Relaxed structures: R-3c GaF3(01-12) on R-3m Bi2Se3(0001)

3 cells of GaF3(01-12) on 5 of Bi2Se3(0001), with [20-2-1] along [10-10]; the film is strained by +3.7% and −4.7% in the plane and +0.9% along its normal. The learned potential PET-MAD placed the film on the substrate, for up to three pairs of terminations. DFT then relaxed up to 6 Å on each side of the interface, with the rest of the substrate held and the rest of the film rigid, and the same atoms of each slab alone.

The interface (30 Bi, 108 F, 36 Ga and 45 Se atoms), relaxed in r2SCAN+rVV10:
219
Lattice="0 7.1838 0 -10.3689 -3.5919 0 0 0 64" pbc="T T F"
Se -10.361 -3.585 7.175
Se -8.287 0.007 7.175
Se -4.139 0.007 7.175
Se -6.213 3.599 7.175
Se -2.066 3.599 7.175
Bi -8.289 -2.388 8.714
Bi -10.363 1.204 8.714
Bi -6.215 1.204 8.714
Bi -2.067 1.204 8.714
Bi -4.141 4.795 8.714
Se -10.364 -1.194 10.65
Se -6.216 -1.194 10.65
Se -8.29 2.398 10.65
Se -4.143 2.398 10.65
Se -2.069 5.99 10.65
Bi -8.295 0 12.569
Bi -4.148 0 12.569
Bi 0 0 12.569
Bi -6.221 3.592 12.569
Bi -2.074 3.592 12.569
Se -8.295 -2.395 14.128
Se -6.221 1.197 14.128
Se -2.074 1.197 14.128
Se -4.148 4.789 14.128
Se 0 4.789 14.128
Se -6.221 -1.197 16.875
Se -8.295 2.395 16.875
Se -4.148 2.395 16.875
Se 0 2.395 16.875
Se -2.074 5.986 16.875
Bi -8.295 0 18.433
Bi -4.148 0 18.433
Bi 0 0 18.433
Bi -6.221 3.592 18.433
Bi -2.074 3.592 18.433
Se -8.295 -2.395 20.369
Se -6.221 1.197 20.369
Se -2.074 1.197 20.369
Se -4.148 4.789 20.369
Se 0 4.789 20.369
Bi -6.221 -1.197 22.304
Bi -8.295 2.395 22.304
Bi -4.148 2.395 22.304
Bi 0 2.395 22.304
Bi -2.074 5.986 22.304
Se -8.295 0 23.863
Se -4.148 0 23.863
Se 0 0 23.863
Se -6.221 3.592 23.863
Se -2.074 3.592 23.863
Se -8.295 -2.395 26.61
Se -6.221 1.197 26.61
Se -2.074 1.197 26.61
Se -4.148 4.789 26.61
Se 0 4.789 26.61
Bi -6.221 -1.197 28.168
Bi -8.295 2.395 28.168
Bi -4.148 2.395 28.168
Bi 0 2.395 28.168
Bi -2.074 5.986 28.168
Se -8.294 -0.045 30.149
Se -4.157 0.005 30.062
Se -10.348 3.59 30.092
Se -6.238 3.572 30.13
Se -2.067 3.629 30.053
Bi -2.08 1.223 31.965
Bi -4.145 4.789 31.991
Bi -0.01 4.776 32.026
Bi -8.305 -2.44 32.108
Bi -6.208 1.159 32.065
Se -4.112 2.431 33.54
Se -2.087 6.086 33.52
Se -6.196 -1.268 33.59
Se -8.284 2.264 33.611
Se -0.056 2.403 33.561
F -8.804 -2.715 35.532
F -1.93 4.087 35.631
F -5.683 0.905 35.721
F -2.973 0.596 36.694
F -6.356 4.17 36.728
F -9.804 0.56 36.751
F -7.642 -0.755 36.924
F -4.213 2.832 36.94
F -0.84 6.37 36.856
Ga -8.17 -2.605 37.163
Ga -4.763 1.008 37.222
Ga -1.252 4.486 37.201
Ga -8.121 0.925 37.452
Ga -1.303 0.859 37.462
F -8.548 2.706 37.529
Ga -4.708 4.513 37.475
F -5.084 -0.877 37.6
F -9.929 -2.235 37.825
F -1.655 2.642 37.765
F -2.98 5.024 37.841
F -6.447 1.441 38.05
F -7.653 -2.45 39.022
F -0.726 4.753 39.038
F -4.149 1.154 39.05
F -8.588 0.337 39.151
F -1.678 0.261 39.162
F -5.135 3.923 39.165
F -4.064 -1.165 40.439
F -6.245 0.142 40.381
F -7.518 2.435 40.443
F -0.606 2.423 40.444
F -9.702 3.741 40.367
F -2.793 3.743 40.366
Ga -4.502 0.634 40.842
Ga -7.96 4.23 40.838
Ga -1.045 4.226 40.839
Ga -7.962 0.633 40.895
Ga -1.05 0.626 40.898
Ga -4.505 4.222 40.905
F -8.402 -1.175 41.313
F -4.945 2.417 41.313
F -1.489 6.009 41.313
F -9.688 1.112 41.374
F -2.775 1.112 41.374
F -6.231 4.704 41.374
F -4.841 0.068 42.644
F -7.407 0.924 42.645
F -0.494 0.924 42.645
F -8.297 3.66 42.644
F -1.384 3.66 42.644
F -3.95 4.516 42.645
F -9.458 -0.106 43.928
F -2.545 -0.106 43.928
F -6.002 3.486 43.928
F -7.271 -1.42 43.995
F -3.814 2.172 43.995
F -0.358 5.764 43.995
Ga -7.723 0.375 44.431
Ga -4.271 0.375 44.426
Ga -0.81 0.375 44.431
Ga -7.727 3.967 44.426
Ga -4.267 3.967 44.431
Ga -0.814 3.967 44.426
F -9.447 -2.73 44.937
F -4.705 -1.425 44.876
F -5.991 0.862 44.937
F -8.161 2.167 44.876
F -1.248 2.167 44.876
F -2.534 4.453 44.937
F -8.056 -0.182 46.207
F -1.144 -0.182 46.207
F -3.71 0.674 46.207
F -4.6 3.409 46.207
F -7.166 4.266 46.207
F -0.254 4.266 46.207
F -5.761 -0.356 47.491
F -9.217 3.235 47.491
F -2.305 3.235 47.491
F -7.03 1.922 47.558
F -0.118 1.922 47.558
F -3.574 5.514 47.558
Ga -7.486 0.125 47.989
Ga -4.026 0.125 47.994
Ga -0.574 0.125 47.989
Ga -7.482 3.717 47.994
Ga -4.03 3.717 47.989
Ga -0.57 3.717 47.994
F -7.92 -1.675 48.439
F -4.464 1.917 48.439
F -1.008 5.509 48.439
F -9.206 0.612 48.499
F -2.294 0.612 48.499
F -5.75 4.203 48.499
F -4.359 -0.432 49.77
F -6.926 0.424 49.77
F -0.013 0.424 49.77
F -7.816 3.159 49.77
F -0.903 3.159 49.77
F -3.469 4.016 49.77
F -6.79 -1.92 51.121
F -8.977 -0.606 51.054
F -2.064 -0.606 51.054
F -10.246 1.672 51.121
F -3.333 1.672 51.121
F -5.521 2.985 51.054
Ga -3.796 -0.132 51.512
Ga -7.252 3.46 51.512
Ga -0.339 3.46 51.512
Ga -7.248 -0.139 51.592
Ga -3.792 3.453 51.592
Ga -0.336 7.045 51.592
F -7.686 1.665 51.985
F -0.774 1.665 51.985
F -4.23 5.257 51.985
F -5.504 0.358 52.051
F -8.961 3.949 52.051
F -2.048 3.949 52.051
F -10.075 0.2 53.25
F -3.162 0.2 53.25
F -6.619 3.792 53.25
F -7.577 -0.648 53.401
F -4.121 2.944 53.401
F -0.664 6.536 53.401
F -5.318 -0.902 54.513
F -8.775 2.69 54.513
F -1.862 2.69 54.513
F -10.133 -2.179 54.808
F -6.677 1.413 54.808
F -3.22 5.004 54.808
Ga -3.598 -0.39 54.94
Ga -7.055 3.202 54.94
Ga -0.142 3.202 54.94
Ga -7.037 -0.459 55.269
Ga -3.581 3.133 55.269
Ga -0.125 6.725 55.269
F -7.542 -2.323 55.531
F -4.085 1.269 55.531
F -0.629 4.861 55.531
F -8.854 -0.076 55.705
F -1.941 -0.076 55.705
F -5.398 3.516 55.705
F -6.295 -0.273 56.841
F -9.751 3.319 56.841
F -2.838 3.319 56.841

The strained slab of R-3c GaF3(01-12) alone (108 F and 36 Ga atoms), relaxed in r2SCAN+rVV10:
144
Lattice="0 7.1838 0 -10.3689 -3.5919 0 0 0 34.56" pbc="T T F"
F -8.812 -2.864 6.62
F -5.508 0.769 6.683
F -2.002 4.337 6.679
F -9.834 0.556 7.813
F -2.931 0.57 7.798
F -6.36 4.148 7.818
F -7.691 -0.793 7.987
F -4.225 2.806 8.001
F -0.791 6.393 7.989
Ga -8.18 -2.659 8.235
Ga -4.746 0.954 8.248
Ga -1.278 4.53 8.259
Ga -8.175 0.871 8.569
Ga -1.282 0.874 8.574
Ga -4.712 4.474 8.579
F -5.088 -0.918 8.695
F -8.556 2.662 8.702
F -1.65 2.665 8.732
F -9.914 -2.211 8.929
F -6.458 1.383 9.009
F -2.993 4.986 9.002
F -7.654 -2.463 10.105
F -4.185 1.13 10.111
F -0.725 4.723 10.115
F -8.609 0.281 10.258
F -1.691 0.275 10.261
F -5.15 3.881 10.264
F -4.075 -1.18 11.527
F -6.256 0.132 11.46
F -7.534 2.411 11.523
F -0.616 2.41 11.525
F -9.714 3.727 11.453
F -2.799 3.723 11.457
Ga -4.512 0.621 11.919
Ga -7.967 4.213 11.917
Ga -1.054 4.211 11.921
Ga -7.969 0.613 11.991
Ga -1.056 0.612 11.994
Ga -4.512 4.204 11.995
F -8.41 -1.191 12.402
F -4.954 2.4 12.402
F -1.498 5.992 12.402
F -9.696 1.095 12.463
F -2.784 1.095 12.463
F -6.24 4.687 12.463
F -4.849 0.051 13.734
F -7.416 0.908 13.734
F -0.503 0.908 13.734
F -8.306 3.643 13.734
F -1.393 3.643 13.734
F -3.959 4.5 13.734
F -9.467 -0.123 15.018
F -2.554 -0.123 15.018
F -6.011 3.469 15.018
F -7.28 -1.436 15.085
F -3.823 2.156 15.085
F -0.367 5.748 15.085
Ga -7.732 0.358 15.521
Ga -4.279 0.358 15.515
Ga -0.819 0.358 15.521
Ga -7.736 3.95 15.515
Ga -4.275 3.95 15.521
Ga -0.823 3.95 15.515
F -9.456 -2.747 16.026
F -4.713 -1.442 15.965
F -6 0.845 16.026
F -8.17 2.15 15.965
F -1.257 2.15 15.965
F -2.543 4.437 16.026
F -8.065 -0.199 17.297
F -1.153 -0.199 17.297
F -3.719 0.658 17.297
F -4.609 3.393 17.297
F -7.175 4.249 17.297
F -0.262 4.249 17.297
F -5.77 -0.373 18.581
F -7.039 1.906 18.648
F -0.126 1.906 18.648
F -9.226 3.219 18.581
F -2.314 3.219 18.581
F -3.583 5.498 18.648
Ga -7.495 0.108 19.078
Ga -4.035 0.108 19.084
Ga -0.583 0.108 19.078
Ga -7.491 3.7 19.084
Ga -4.039 3.7 19.078
Ga -0.578 3.7 19.084
F -7.929 -1.692 19.528
F -4.473 1.9 19.528
F -1.017 5.492 19.528
F -9.215 0.595 19.589
F -2.303 0.595 19.589
F -5.759 4.187 19.589
F -4.368 -0.449 20.86
F -6.934 0.408 20.86
F -0.022 0.408 20.86
F -7.824 3.143 20.86
F -0.912 3.143 20.86
F -3.478 3.999 20.86
F -8.986 -0.623 22.144
F -2.073 -0.623 22.144
F -5.529 2.969 22.144
F -6.798 -1.936 22.211
F -10.255 1.656 22.211
F -3.342 1.656 22.211
Ga -3.805 -0.149 22.602
Ga -7.261 3.443 22.602
Ga -0.348 3.443 22.602
Ga -7.257 -0.156 22.681
Ga -3.801 3.436 22.681
Ga -0.344 7.028 22.681
F -5.513 0.341 23.141
F -7.695 1.648 23.075
F -0.782 1.648 23.075
F -8.969 3.933 23.141
F -2.057 3.933 23.141
F -4.239 5.24 23.075
F -10.084 0.183 24.34
F -3.171 0.183 24.34
F -6.627 3.775 24.34
F -7.586 -0.665 24.491
F -4.129 2.927 24.491
F -0.673 6.519 24.491
F -5.327 -0.919 25.602
F -8.783 2.673 25.602
F -1.871 2.673 25.602
F -10.142 -2.196 25.897
F -6.685 1.396 25.897
F -3.229 4.988 25.897
Ga -3.607 -0.407 26.029
Ga -7.064 3.185 26.029
Ga -0.151 3.185 26.029
Ga -7.046 -0.475 26.358
Ga -3.59 3.117 26.358
Ga -0.133 6.709 26.358
F -7.551 -2.339 26.621
F -4.094 1.253 26.621
F -0.638 4.845 26.621
F -8.863 -0.093 26.795
F -1.95 -0.093 26.795
F -5.407 3.499 26.795
F -6.303 -0.29 27.931
F -9.76 3.302 27.931
F -2.847 3.302 27.931
